Relaxed structures from a DFT study of the intrinsic stacking fault on (111) in a random fcc Cu0.917Zn0.083 alloy

They can include metastable forms and reference structures, such as a clean host or a free molecule. Learned potentials proposed many of the starting structures, and made any amorphous part.

The alloy (Cu66Zn6), relaxed in r2SCAN:
72
Lattice="7.6176 -4.398 0 0 8.7961 0 1.2696 0.733 12.4434" pbc="T T T"
Cu 5.081 -1.473 1.047
Cu 7.609 -1.483 1.042
Cu 1.263 0.732 1.034
Cu 3.818 0.731 1.031
Cu 2.543 2.933 1.031
Cu 5.077 2.938 1.049
Zn 1.271 5.134 1.04
Cu 3.821 5.137 1.042
Cu 6.345 5.129 1.047
Cu 2.549 7.345 1.041
Cu 6.341 0.723 1.055
Cu 7.617 2.946 1.053
Cu 7.603 -2.939 3.115
Cu 3.819 -0.74 3.108
Cu 6.347 -0.739 3.115
Zn 2.539 1.463 3.108
Cu 5.091 1.467 3.11
Cu 7.609 1.468 3.127
Cu 1.253 3.663 3.116
Cu 3.82 3.678 3.103
Cu 6.346 3.665 3.117
Cu 2.546 5.879 3.114
Cu 5.081 5.866 3.114
Cu 1.261 8.053 3.113
Cu 6.349 -2.2 5.184
Cu 2.524 -0.019 5.177
Cu 5.085 -0.004 5.17
Cu 7.604 -0.003 5.188
Cu 1.254 2.186 5.198
Cu 3.821 2.202 5.18
Cu 6.345 2.2 5.188
Zn 2.538 4.402 5.189
Cu 5.092 4.404 5.183
Cu 7.611 4.393 5.185
Cu 1.257 6.6 5.188
Cu 3.817 6.608 5.185
Zn 3.788 0.718 7.233
Cu 5.087 -1.476 7.251
Cu 7.615 -1.467 7.259
Cu 1.249 0.727 7.256
Cu 6.356 0.73 7.25
Cu 2.529 2.934 7.269
Cu 5.081 2.948 7.253
Cu 7.613 2.931 7.253
Cu 1.262 5.13 7.267
Cu 3.817 5.137 7.265
Cu 6.349 5.137 7.251
Cu 2.529 7.309 7.255
Cu 7.618 -2.93 9.329
Cu 3.811 -0.748 9.332
Cu 6.357 -0.745 9.332
Cu 2.525 1.467 9.34
Cu 7.633 1.46 9.323
Cu 1.268 3.66 9.333
Cu 3.8 3.679 9.333
Cu 6.35 3.689 9.319
Cu 2.54 5.861 9.33
Cu 5.082 5.868 9.329
Cu 1.279 8.067 9.32
Zn 5.096 1.477 9.361
Cu 5.083 -1.462 11.412
Cu 7.621 -1.471 11.414
Cu 1.271 0.744 11.412
Cu 3.803 0.733 11.419
Cu 6.358 0.712 11.425
Cu 2.543 2.934 11.411
Cu 5.071 2.949 11.421
Zn 7.62 2.933 11.408
Cu 1.275 5.113 11.402
Cu 3.821 5.138 11.397
Cu 6.345 5.148 11.412
Cu 2.552 7.341 11.401

The alloy (Cu66Zn6), relaxed in r2SCAN:
72
Lattice="7.6176 -4.398 0 0 8.7961 0 -1.2696 0.733 12.4436" pbc="T T T"
Cu 6.33 -0.712 1.047
Cu 1.288 3.681 1.048
Cu 0.004 5.877 1.049
Cu 1.291 -0.743 1.067
Cu 3.812 -0.731 1.058
Zn 0.003 1.494 1.089
Cu 2.556 1.469 1.063
Cu 5.077 1.47 1.058
Cu 3.808 3.663 1.055
Cu 6.341 3.658 1.061
Cu 2.546 5.864 1.055
Cu 5.066 5.868 1.058
Cu 3.805 -2.193 3.129
Cu 6.327 -2.192 3.138
Cu 2.544 0.005 3.135
Cu 5.06 0.01 3.135
Cu 3.811 2.203 3.135
Cu 6.344 2.207 3.134
Zn -0.003 4.401 3.131
Cu 2.554 4.4 3.13
Cu 5.073 4.395 3.115
Cu 1.282 6.603 3.132
Cu 0.011 8.784 3.136
Cu 1.286 2.197 3.152
Cu 2.542 -1.456 5.192
Cu 5.066 -1.446 5.204
Cu 1.281 0.732 5.21
Cu 3.803 0.742 5.205
Cu 6.337 0.736 5.216
Cu 0.001 2.933 5.221
Cu 2.538 2.932 5.204
Cu 5.074 2.922 5.198
Cu 1.271 5.127 5.204
Cu 3.806 5.13 5.187
Zn 6.35 5.127 5.201
Cu 0.011 7.312 5.204
Cu 5.084 -2.916 7.271
Cu 1.268 -0.729 7.275
Cu 3.811 -0.717 7.275
Cu 6.345 -0.728 7.281
Cu 0.005 1.465 7.291
Cu 2.534 1.463 7.275
Cu 5.073 1.464 7.276
Cu 3.801 3.646 7.255
Cu 6.356 3.648 7.27
Cu 1.259 3.65 7.28
Cu -0.01 5.856 7.279
Zn 2.539 5.865 7.275
Cu 6.352 -2.186 9.344
Cu 2.539 -0.003 9.345
Cu 5.078 0.001 9.345
Cu 1.271 2.193 9.349
Cu 3.795 2.179 9.343
Cu 6.351 2.181 9.345
Cu -0.002 4.396 9.349
Zn 5.055 4.382 9.317
Cu 0.014 8.786 9.34
Cu 3.805 -2.183 9.358
Cu 2.518 4.385 9.354
Cu 1.263 6.596 9.356
Zn 6.368 -3.677 11.427
Cu 2.537 -1.463 11.423
Cu 5.073 -1.453 11.421
Cu 1.289 0.732 11.419
Cu 3.807 0.732 11.417
Cu 6.349 0.728 11.418
Cu 0.017 2.943 11.417
Cu 2.544 2.93 11.425
Cu 5.071 2.911 11.424
Cu 1.273 5.134 11.421
Cu 3.793 5.134 11.427
Cu 0.009 7.313 11.423

The alloy (Cu66Zn6), relaxed in r2SCAN:
72
Lattice="7.6176 -4.398 0 0 8.7961 0 0 -1.466 12.4457" pbc="T T T"
Cu 2.553 -1.48 1.048
Cu 5.078 -1.464 1.047
Cu 7.612 -1.454 1.044
Cu 3.833 0.733 1.044
Cu 6.35 0.727 1.044
Cu 2.557 2.949 1.041
Cu 5.084 2.936 1.046
Cu 1.272 5.126 1.045
Cu 3.811 5.138 1.05
Cu 6.333 -3.658 1.056
Zn 1.301 0.726 1.058
Cu 7.614 2.913 1.054
Cu 7.607 -4.397 3.126
Cu 3.818 -2.196 3.129
Cu 6.336 -2.188 3.133
Cu 2.554 -0.012 3.141
Cu 5.081 0.001 3.128
Cu 7.612 0.021 3.128
Cu 3.821 2.2 3.126
Cu 6.341 2.193 3.11
Cu 2.555 4.415 3.127
Cu 5.078 4.399 3.125
Cu 1.283 6.596 3.118
Zn 1.269 2.231 3.161
Cu 6.34 -3.645 5.202
Cu 2.552 -1.468 5.207
Cu 5.073 -1.456 5.207
Cu 7.605 -1.456 5.222
Cu 1.273 0.737 5.22
Cu 3.806 0.732 5.202
Cu 6.34 0.724 5.199
Cu 2.545 2.935 5.21
Cu 5.076 2.931 5.188
Cu 1.281 5.118 5.201
Cu 3.815 5.144 5.195
Zn 0.002 7.326 5.193
Cu 5.083 -2.914 7.277
Cu 7.616 -2.925 7.28
Cu 1.274 -0.734 7.283
Cu 3.802 -0.736 7.275
Cu 6.342 -0.733 7.277
Cu 5.067 1.447 7.254
Cu 2.529 1.454 7.281
Cu 1.259 3.66 7.28
Zn 3.809 3.668 7.279
Cu 6.355 3.682 7.267
Cu 0.006 5.847 7.266
Cu 2.536 5.869 7.275
Cu 3.808 -2.204 9.346
Cu 6.348 -2.198 9.347
Cu 0.003 0.014 9.339
Cu 2.536 -0.006 9.347
Cu 5.062 -0.022 9.344
Zn 6.32 2.181 9.311
Cu 0 4.383 9.347
Cu 1.278 6.589 9.338
Cu 1.266 2.2 9.351
Cu 3.785 2.186 9.359
Cu 2.532 4.399 9.359
Cu 5.075 4.413 9.359
Cu 6.342 -3.652 11.42
Cu 2.56 -1.474 11.407
Cu 5.082 -1.474 11.414
Cu 1.278 0.748 11.411
Cu 3.81 0.727 11.419
Cu 6.339 0.711 11.421
Cu 0 2.931 11.417
Cu 2.537 2.935 11.422
Cu 5.057 2.933 11.425
Zn 7.612 2.929 11.417
Cu 1.274 5.118 11.42
Cu 3.809 5.129 11.42

The alloy (Cu66Zn6), relaxed in r2SCAN:
72
Lattice="7.6176 -4.398 0 0 8.7961 0 1.2696 0.733 12.4434" pbc="T T T"
Cu 5.077 -1.465 1.041
Cu 7.609 -1.454 1.034
Cu 3.836 0.733 1.042
Cu 6.352 0.731 1.042
Cu 2.562 2.947 1.033
Cu 5.085 2.932 1.045
Cu 1.271 5.14 1.033
Cu 3.809 5.136 1.046
Cu 2.551 7.323 1.042
Zn 1.299 0.749 1.083
Cu 7.614 2.92 1.054
Cu 6.331 5.135 1.054
Cu 7.594 -2.929 3.123
Cu 3.81 -0.73 3.116
Cu 6.332 -0.729 3.114
Cu 2.577 1.472 3.132
Cu 5.089 1.468 3.116
Cu 7.612 1.47 3.12
Zn 1.275 3.671 3.122
Cu 3.83 3.67 3.116
Cu 6.349 3.664 3.121
Cu 2.545 5.873 3.116
Cu 5.072 5.871 3.118
Cu 1.271 8.043 3.125
Cu 5.081 -1.459 5.19
Cu 7.603 -1.452 5.206
Zn 1.272 0.73 5.194
Cu 3.828 0.73 5.204
Cu 6.347 0.737 5.202
Cu 2.55 2.942 5.214
Cu 5.073 2.925 5.194
Cu 7.611 2.919 5.198
Cu 1.268 5.143 5.211
Cu 3.801 5.124 5.19
Cu 6.337 5.123 5.187
Cu 2.553 7.318 5.197
Cu 7.622 -2.918 7.268
Cu 3.806 -0.727 7.275
Cu 6.35 -0.717 7.279
Cu 2.545 1.467 7.279
Cu 5.075 1.462 7.278
Cu 7.613 1.462 7.277
Cu 6.335 3.642 7.254
Cu 1.267 3.671 7.276
Cu 3.8 3.653 7.279
Cu 2.529 5.86 7.278
Zn 5.074 5.864 7.273
Cu 1.276 8.046 7.266
Cu 2.548 -0.005 9.335
Cu 5.077 -0.004 9.346
Cu 7.617 0.001 9.347
Cu 1.272 2.214 9.335
Cu 3.806 2.195 9.345
Cu 6.334 2.178 9.346
Cu 2.536 4.399 9.344
Zn 7.59 4.381 9.311
Cu 1.271 6.581 9.345
Cu 6.342 -2.184 9.357
Cu 5.056 4.387 9.358
Cu 3.801 6.6 9.358
Cu 5.077 -1.466 11.42
Cu 7.611 -1.454 11.418
Zn 1.269 0.736 11.419
Cu 3.827 0.731 11.409
Cu 6.351 0.728 11.416
Cu 2.548 2.95 11.408
Cu 5.081 2.927 11.417
Cu 7.611 2.914 11.422
Cu 1.271 5.132 11.414
Cu 3.806 5.135 11.418
Cu 6.328 5.133 11.426
Cu 2.543 7.323 11.417

The alloy (Cu66Zn6), relaxed in r2SCAN:
72
Lattice="7.6176 -4.398 0 0 8.7961 0 -1.2696 0.733 12.4441" pbc="T T T"
Cu 2.552 -1.474 1.043
Cu 5.077 -1.465 1.042
Cu 3.834 0.734 1.044
Cu 6.352 0.732 1.042
Cu -0.01 2.944 1.031
Cu 2.561 2.946 1.031
Cu 5.085 2.931 1.044
Cu 1.272 5.139 1.031
Cu 3.809 5.135 1.044
Zn 1.298 0.749 1.079
Cu 6.334 5.136 1.053
Cu 0 7.32 1.054
Cu 5.076 -2.928 3.112
Cu 3.813 -0.731 3.113
Cu 6.332 -0.728 3.11
Cu -0.015 1.47 3.122
Cu 2.565 1.465 3.134
Cu 5.084 1.467 3.112
Zn 1.271 3.668 3.114
Cu 3.827 3.666 3.109
Cu 6.345 3.661 3.11
Cu -0.005 5.869 3.113
Cu 2.549 5.871 3.111
Cu 1.282 8.051 3.122
Cu 3.814 -2.192 5.177
Cu 6.342 -2.182 5.189
Zn 0.001 0 5.196
Cu 2.554 -0.003 5.194
Cu 5.077 0.003 5.187
Cu 1.279 2.199 5.205
Cu 3.817 2.195 5.191
Cu 6.338 2.187 5.186
Cu -0.009 4.399 5.198
Cu 2.547 4.393 5.186
Cu 5.067 4.4 5.183
Cu 1.267 6.584 5.184
Cu 5.088 -2.922 7.254
Cu 1.274 -0.729 7.281
Cu 3.818 -0.721 7.273
Cu 6.342 -0.725 7.27
Cu -0.005 1.475 7.276
Cu 2.536 1.462 7.276
Cu 5.074 1.463 7.271
Cu 3.795 3.64 7.251
Cu 1.256 3.655 7.274
Cu 6.346 3.653 7.262
Cu -0.013 5.864 7.274
Zn 2.539 5.862 7.27
Cu 6.348 -2.182 9.335
Cu 0.009 -0.003 9.336
Cu 2.541 -0.003 9.348
Cu 5.078 0.002 9.347
Cu 1.266 2.193 9.346
Cu 3.797 2.178 9.348
Cu 6.348 2.187 9.346
Cu -0.006 4.4 9.344
Zn 5.05 4.383 9.307
Cu 3.804 -2.185 9.355
Cu 2.516 4.385 9.356
Cu 1.261 6.598 9.357
Zn 6.346 -3.662 11.415
Cu 5.07 -1.453 11.416
Cu 1.289 0.73 11.411
Cu 3.813 0.728 11.418
Cu 6.348 0.735 11.412
Cu 0.008 2.949 11.407
Cu 2.542 2.927 11.416
Cu 5.073 2.916 11.423
Cu 1.267 5.134 11.414
Cu 3.789 5.133 11.425
Cu 0.004 7.323 11.416
Cu 2.538 7.33 11.418

The alloy (Cu66Zn6), relaxed in r2SCAN:
72
Lattice="7.6176 -4.398 0 0 8.7961 0 0 -1.466 12.4439" pbc="T T T"
Cu 6.333 -3.659 1.049
Cu 2.552 -1.474 1.044
Cu 5.077 -1.464 1.044
Cu 7.606 -1.454 1.03
Cu 3.833 0.735 1.044
Cu 6.352 0.732 1.042
Cu 2.562 2.946 1.033
Cu 5.084 2.932 1.041
Cu 1.273 5.139 1.031
Cu 3.81 5.135 1.041
Cu 0 7.319 1.049
Zn 1.296 0.748 1.077
Cu 5.075 -2.926 3.111
Cu 7.601 -2.928 3.12
Cu 1.28 -0.747 3.122
Cu 3.812 -0.729 3.114
Cu 6.332 -0.727 3.113
Cu 2.562 1.465 3.135
Cu 5.083 1.469 3.112
Cu 7.615 1.471 3.112
Zn 1.27 3.666 3.112
Cu 3.827 3.667 3.111
Cu 6.346 3.661 3.105
Cu 2.551 5.87 3.112
Cu 3.81 -2.188 5.174
Cu 6.337 -2.183 5.188
Zn 0.003 -0.002 5.192
Cu 2.552 0 5.19
Cu 5.073 0.006 5.18
Cu 7.609 -0.001 5.192
Cu 1.274 2.2 5.201
Cu 3.812 2.2 5.186
Cu 6.343 2.187 5.178
Cu 2.542 4.395 5.186
Cu 5.075 4.4 5.171
Cu 1.278 6.579 5.185
Cu 6.343 0.716 7.244
Cu 5.072 2.929 7.241
Cu 6.351 -3.66 7.27
Cu 2.535 -1.455 7.259
Cu 5.078 -1.455 7.258
Cu 7.615 -1.471 7.264
Cu 1.28 0.736 7.278
Cu 3.809 0.733 7.26
Cu 2.53 2.922 7.264
Cu 1.254 5.122 7.26
Zn 3.804 5.136 7.264
Cu 0.005 7.322 7.257
Cu 6.345 -2.196 9.344
Cu 0.003 0.013 9.333
Cu 2.536 -0.003 9.341
Cu 5.065 -0.018 9.342
Cu 7.616 -0.013 9.341
Cu 1.262 2.202 9.341
Cu 3.785 2.195 9.343
Zn 6.319 2.18 9.302
Cu 1.284 6.591 9.331
Cu 3.81 -2.196 9.35
Cu 2.532 4.391 9.352
Cu 5.074 4.4 9.351
Cu 6.339 -3.652 11.415
Cu 2.558 -1.468 11.413
Cu 5.082 -1.47 11.419
Cu 3.811 0.729 11.414
Cu 6.341 0.715 11.421
Cu 1.278 0.752 11.409
Cu 0.001 2.935 11.414
Cu 2.537 2.935 11.415
Cu 5.059 2.932 11.422
Zn 7.616 2.934 11.41
Cu 1.277 5.123 11.415
Cu 3.809 5.131 11.42

The alloy (Cu66Zn6), relaxed in r2SCAN:
72
Lattice="7.6176 -4.398 0 0 8.7961 0 1.2696 0.733 12.4427" pbc="T T T"
Cu 5.077 -1.465 1.045
Cu 7.602 -1.454 1.032
Cu 3.831 0.733 1.048
Cu 6.349 0.731 1.047
Cu 2.557 2.945 1.036
Cu 5.081 2.93 1.043
Cu 7.62 2.921 1.045
Cu 1.271 5.139 1.034
Cu 3.808 5.134 1.043
Cu 6.335 5.136 1.045
Cu 2.552 7.32 1.043
Zn 1.291 0.744 1.064
Cu 7.602 -2.93 3.117
Cu 3.813 -0.73 3.113
Cu 6.331 -0.727 3.115
Cu 2.559 1.464 3.132
Cu 5.082 1.469 3.115
Cu 7.613 1.473 3.114
Zn 1.267 3.667 3.114
Cu 3.824 3.667 3.111
Cu 6.346 3.661 3.098
Cu 2.55 5.87 3.111
Cu 5.076 5.867 3.109
Cu 1.281 8.05 3.118
Cu 6.339 -2.183 5.185
Cu 2.552 0 5.189
Cu 5.075 0.007 5.184
Cu 7.608 0.004 5.196
Cu 1.273 2.202 5.202
Cu 3.811 2.2 5.188
Cu 6.343 2.188 5.181
Cu 2.542 4.396 5.185
Cu 5.076 4.397 5.169
Zn 7.62 4.394 5.188
Cu 1.279 6.581 5.185
Cu 3.812 6.607 5.172
Cu 5.078 2.918 7.247
Cu 7.616 -1.46 7.257
Cu 5.082 -1.449 7.253
Cu 1.277 0.734 7.27
Cu 3.809 0.732 7.253
Cu 6.344 0.731 7.256
Cu 2.532 2.922 7.257
Cu 7.622 2.914 7.256
Cu 1.258 5.125 7.256
Zn 3.81 5.134 7.258
Cu 6.353 5.144 7.256
Cu 2.537 7.337 7.251
Cu 7.611 -2.914 9.317
Cu 3.805 -0.734 9.328
Cu 6.342 -0.731 9.328
Cu 7.618 1.445 9.333
Cu 2.549 1.469 9.323
Cu 5.072 1.453 9.327
Cu 1.266 3.662 9.331
Cu 3.798 3.657 9.339
Zn 6.347 3.663 9.337
Cu 2.528 5.862 9.338
Cu 5.072 5.885 9.344
Cu 1.278 8.045 9.317
Cu 5.079 -1.461 11.414
Cu 7.604 -1.454 11.405
Zn 1.25 0.723 11.377
Cu 3.823 0.728 11.407
Cu 6.348 0.731 11.414
Cu 2.538 2.947 11.406
Cu 5.07 2.923 11.418
Cu 7.617 2.909 11.423
Cu 1.27 5.131 11.411
Cu 3.807 5.132 11.412
Cu 6.329 5.137 11.423
Cu 2.55 7.32 11.407
